Relaxed surfaces of SrHfO3 (Pnma)

Miller indices refer to the conventional cell with roughly a = 5.8 Å, b = 8.1 Å, c = 5.7 Å. A slab's termination, or an adsorbate's site, needn't be the most stable one. Unless it was free, the lattice is the bulk crystal's, which may come from another functional.

A (001) slab with OH added as an adsorbate (HHf8O25Sr8, net moment 1 μB), relaxed in r2SCAN with the first 28 atoms held:
42
Lattice="5.7978 0 0 0 8.1644 0 0 0 26.562" pbc="T T F"
O 4.747 0.047 6.789
O 4.747 4.035 6.789
Sr 0.107 6.123 7.437
O 2.67 6.123 7.355
Sr 0.114 2.041 7.644
O 2.71 2.041 7.768
Hf 3.1 4.126 7.781
Hf 3.1 8.12 7.781
O 1.175 4.246 8.875
O 1.175 8 8.875
O 3.993 4.304 9.504
O 3.993 7.942 9.504
O 5.614 2.041 10.214
Hf 0.031 0.01 10.551
Sr 3.031 2.041 10.636
Hf 0.031 4.072 10.551
Sr 2.715 6.123 10.651
O 0.058 6.123 10.91
O 1.638 0.263 11.803
O 1.638 3.819 11.803
O 4.537 0.263 12.259
O 4.537 3.819 12.259
O 2.957 6.123 13.152
Sr 0.132 2.041 13.426
Sr 5.614 6.123 13.411
Hf 2.929 0.01 13.511
Hf 2.929 4.072 13.511
O 2.715 2.041 13.848
O 1.129 7.864 14.554
O 1.251 4.378 14.787
O 4.187 4.309 15.073
O 4.085 8.003 15.163
O 5.682 2.009 16.054
Hf 0.217 8.139 16.253
Hf 5.738 4.128 16.413
Sr 3.062 2.025 16.473
Sr 2.969 6.189 16.482
O 5.519 6.173 16.724
O 1.855 4.081 17.133
O 1.857 0.068 17.272
O 4.57 3.574 18.009
H 4.319 4.036 18.808

A (001) slab with OH added as an adsorbate (HHf8O25Sr8, net moment 1 μB), relaxed in r2SCAN with the first 28 atoms held:
42
Lattice="5.7978 0 0 0 8.1644 0 0 0 26.562" pbc="T T F"
O 4.747 0.047 6.789
O 4.747 4.035 6.789
Sr 0.107 6.123 7.437
O 2.67 6.123 7.355
Sr 0.114 2.041 7.644
O 2.71 2.041 7.768
Hf 3.1 4.126 7.781
Hf 3.1 8.12 7.781
O 1.175 4.246 8.875
O 1.175 8 8.875
O 3.993 4.304 9.504
O 3.993 7.942 9.504
O 5.614 2.041 10.214
Hf 0.031 0.01 10.551
Sr 3.031 2.041 10.636
Hf 0.031 4.072 10.551
Sr 2.715 6.123 10.651
O 0.058 6.123 10.91
O 1.638 0.263 11.803
O 1.638 3.819 11.803
O 4.537 0.263 12.259
O 4.537 3.819 12.259
O 2.957 6.123 13.152
Sr 0.132 2.041 13.426
Sr 5.614 6.123 13.411
Hf 2.929 0.01 13.511
Hf 2.929 4.072 13.511
O 2.715 2.041 13.848
O 1.104 7.928 14.518
O 1.152 4.279 14.672
O 4.084 4.321 15.142
O 4.081 8.018 15.218
O 5.769 2.029 16.144
Hf 0.248 8.14 16.237
Hf 5.773 4.103 16.322
Sr 3.013 2.039 16.424
O 5.643 6.163 16.673
Sr 3.02 6.088 16.765
O 1.874 0.071 17.276
O 1.451 4.43 17.684
O 4.18 3.842 17.768
H 4.415 3.791 18.697
